Relaxed structures: Pnnm FeSe2(101) on Pm-3m BaZrO3(100)

1 cell of FeSe2(101) on 2 of BaZrO3(100), with [10-1] along [011]; the film is strained by +3.3% and −0.4% in the plane and −0.3% along its normal. The learned potential PET-MAD placed the film on the substrate, for up to three pairs of terminations. DFT then relaxed up to 6 Å on each side of the interface, with the rest of the substrate held and the rest of the film rigid, and the same atoms of each slab alone.

The interface (10 Ba, 16 Fe, 30 O, 32 Se and 10 Zr atoms), relaxed in r2SCAN+rVV10:
98
Lattice="4.1947 4.1947 0 -4.1947 4.1947 0 0 0 56" pbc="T T F"
O 2.089 2.092 6.695
O 2.089 6.287 6.695
Ba -4.188 4.197 6.845
Ba 0.007 4.197 6.845
Zr -2.097 2.097 8.737
Zr -2.097 6.291 8.737
O -0.001 2.091 8.763
O -2.1 4.192 8.762
O 2.095 4.192 8.762
O -0.001 6.285 8.763
Ba -4.195 4.194 10.91
Ba 0 4.194 10.91
O -2.098 6.291 10.887
O 2.097 6.29 10.887
Zr -2.097 2.097 12.977
O 0 2.097 12.977
Zr 2.097 2.097 12.977
O -2.097 4.195 12.977
O 2.097 4.195 12.977
O 0 6.292 12.977
Ba 0 0 15.074
O -2.097 2.097 15.074
O 2.097 2.097 15.074
Ba 0 4.195 15.074
Zr -2.097 2.097 17.172
O 0 2.097 17.172
Zr 2.097 2.097 17.172
O -2.097 4.195 17.172
O 2.097 4.195 17.172
O 0 6.292 17.172
Ba 0 0 19.269
O -2.097 2.097 19.269
O 2.097 2.097 19.269
Ba 0 4.195 19.269
O -2.093 4.194 21.323
O 0.002 6.294 21.321
Zr -2.101 2.101 21.35
O 0.002 2.094 21.392
O 2.097 4.194 21.389
Zr -2.09 6.286 21.35
Ba -0.001 0.003 23.532
Ba 0.008 4.188 23.532
O -2.025 6.228 23.467
O 2.033 6.354 23.467
O 0.008 2.074 25.395
O 2.079 4.197 25.397
Zr -2.1 2.105 25.469
Zr -2.083 6.284 25.469
O -2.054 4.196 25.586
O 0.007 6.33 25.595
Se -1.387 1.636 28.304
Se 1.671 2.773 28.307
Fe -0.427 3.628 28.955
Fe 3.666 3.731 28.952
Se -2.569 4.67 29.355
Se 0.513 5.783 29.356
Se 0.041 3.094 31.09
Se 3.133 4.198 31.088
Fe 0.996 5.147 31.663
Fe -3.204 5.152 31.662
Se -2.226 3.04 32.263
Se -1.117 6.125 32.261
Se 0.432 1.487 33.899
Se 1.528 4.587 33.901
Fe -1.686 2.465 34.507
Fe -1.688 6.662 34.505
Se -0.704 4.54 35.113
Se 0.389 7.638 35.112
Se 1.938 2.994 36.75
Se -1.159 1.899 36.751
Fe -0.179 3.972 37.358
Fe -0.181 8.168 37.356
Se -2.299 4.95 37.962
Se 0.802 6.046 37.964
Se 0.347 3.406 39.602
Se 3.445 4.501 39.6
Fe -2.869 5.481 40.206
Fe 1.328 5.478 40.208
Se -1.885 3.359 40.814
Se -0.792 6.457 40.812
Se 0.757 1.813 42.45
Se 1.854 4.912 42.452
Fe -1.36 2.79 43.058
Fe -1.363 6.987 43.056
Se -3.48 3.769 43.663
Se -0.379 4.865 43.664
Se -0.817 2.224 45.297
Se 2.267 3.335 45.296
Fe -4.038 4.306 45.906
Fe 0.156 4.307 45.907
Se -1.966 5.268 46.454
Se 1.118 6.381 46.456
Se -0.491 0.576 48.22
Se 0.619 3.66 48.22
Fe -2.506 5.701 48.576
Fe 1.549 5.839 48.578
Se -1.646 3.635 49.286
Se -0.52 6.701 49.287

The strained slab of Pnnm FeSe2(101) alone (16 Fe and 32 Se atoms), relaxed in r2SCAN+rVV10:
48
Lattice="4.1947 4.1947 0 -4.1947 4.1947 0 0 0 34.56" pbc="T T F"
Se -1.318 1.662 6.789
Se 1.726 2.813 6.789
Fe -0.36 3.638 7.483
Fe 3.702 3.771 7.483
Se -2.51 4.694 7.835
Se 0.563 5.815 7.835
Se 0.091 3.104 9.599
Se 3.168 4.222 9.599
Fe -3.166 5.166 10.162
Fe 1.035 5.16 10.163
Se -2.187 3.055 10.76
Se -1.076 6.138 10.76
Se 0.467 1.499 12.398
Se 1.563 4.599 12.399
Fe -1.651 2.477 13.005
Fe -1.653 6.673 13.004
Se -0.669 4.551 13.612
Se 0.424 7.649 13.61
Se -1.125 1.911 15.25
Se 1.973 3.006 15.248
Fe -0.144 3.983 15.856
Fe -0.147 8.18 15.854
Se -2.264 4.962 16.46
Se 0.837 6.058 16.462
Se 0.382 3.418 18.1
Se 3.48 4.513 18.098
Fe -2.834 5.492 18.704
Fe 1.362 5.49 18.706
Se -1.851 3.37 19.312
Se -0.757 6.468 19.311
Se 0.792 1.825 20.949
Se 1.889 4.924 20.95
Fe -1.325 2.802 21.556
Fe -1.328 6.999 21.555
Se -3.445 3.78 22.161
Se -0.344 4.877 22.163
Se -0.782 2.236 23.796
Se 2.302 3.346 23.795
Fe -4.004 4.318 24.404
Fe 0.191 4.319 24.405
Se -1.931 5.279 24.952
Se 1.153 6.393 24.954
Se -0.456 0.588 26.718
Se 0.654 3.672 26.718
Fe -2.471 5.713 27.075
Fe 1.583 5.851 27.077
Se -1.611 3.647 27.784
Se -0.485 6.713 27.785

The interface (10 Ba, 16 Fe, 30 O, 32 Se and 10 Zr atoms), relaxed in r2SCAN+rVV10:
98
Lattice="4.1947 4.1947 0 -4.1947 4.1947 0 0 0 56" pbc="T T F"
O 0.002 2.095 6.758
O -2.094 4.192 6.759
O 2.101 4.192 6.759
Zr -2.099 6.288 6.785
O 0.002 6.289 6.758
Zr 2.095 6.288 6.785
Ba -0.002 4.192 8.693
Ba 4.193 4.192 8.693
O -2.095 2.096 8.768
O -2.095 6.29 8.768
O 0.001 2.095 10.879
Zr 2.095 2.096 10.888
O -2.094 4.194 10.88
O 2.1 4.194 10.88
O 0.001 6.289 10.879
Zr 2.095 6.291 10.888
Ba 0 0 12.963
O -2.097 2.097 12.963
O 2.097 2.097 12.963
Ba 0 4.195 12.963
Zr -2.097 2.097 15.061
O 0 2.097 15.061
Zr 2.097 2.097 15.061
O -2.097 4.195 15.061
O 2.097 4.195 15.061
O 0 6.292 15.061
Ba 0 0 17.158
O -2.097 2.097 17.158
O 2.097 2.097 17.158
Ba 0 4.195 17.158
Zr -2.097 2.097 19.255
O 0 2.097 19.255
Zr 2.097 2.097 19.255
O -2.097 4.195 19.255
O 2.097 4.195 19.255
O 0 6.292 19.255
Ba -0.007 4.198 21.326
Ba 4.188 4.197 21.322
O -2.125 2.149 21.352
O -2.062 6.278 21.353
O -0.007 2.155 23.377
O 2.132 4.213 23.372
Zr 2.073 2.098 23.483
O -2.172 4.209 23.52
O -0.01 6.24 23.522
Zr 2.076 6.292 23.486
Ba -0.029 4.097 25.398
Ba 4.07 4.184 25.37
O -1.905 2.079 25.538
O 2.036 2.337 25.533
Se -2.775 4.735 28.193
Se 0.241 5.91 28.181
Fe 2.353 2.535 28.807
Fe -1.957 2.646 28.808
Se 0.209 3.575 29.211
Se 3.279 4.701 29.215
Se -2.473 3.129 30.952
Se -1.374 6.227 30.955
Fe -0.423 4.085 31.531
Fe 3.774 4.082 31.532
Se 0.556 1.974 32.127
Se 1.664 5.064 32.126
Se -0.985 4.62 33.764
Se 0.112 7.719 33.766
Fe 1.093 1.402 34.372
Fe 1.09 5.599 34.37
Se -1.027 2.38 34.977
Se 2.074 3.477 34.979
Se -2.576 5.031 36.617
Se 0.522 6.126 36.615
Fe -1.598 2.911 37.221
Fe 2.599 2.909 37.223
Se -0.614 0.789 37.829
Se 0.48 3.887 37.827
Se -2.166 3.438 39.465
Se -1.069 6.538 39.467
Fe -0.089 0.221 40.073
Fe -0.091 4.418 40.071
Se 0.893 2.296 40.679
Se 1.987 5.394 40.678
Se -3.757 3.85 42.317
Se -0.659 4.945 42.316
Fe 1.418 1.728 42.923
Fe 1.416 5.925 42.922
Se -0.701 2.706 43.528
Se 2.4 3.803 43.53
Se -2.234 5.356 45.162
Se 0.851 6.467 45.162
Fe -1.26 3.244 45.771
Fe 2.935 3.244 45.772
Se -0.298 1.124 46.321
Se 0.812 4.205 46.319
Se -1.907 3.708 48.085
Se -0.797 6.792 48.085
Fe 0.132 0.581 48.444
Fe 0.272 4.638 48.442
Se 1.133 2.573 49.151
Se 2.259 5.638 49.152
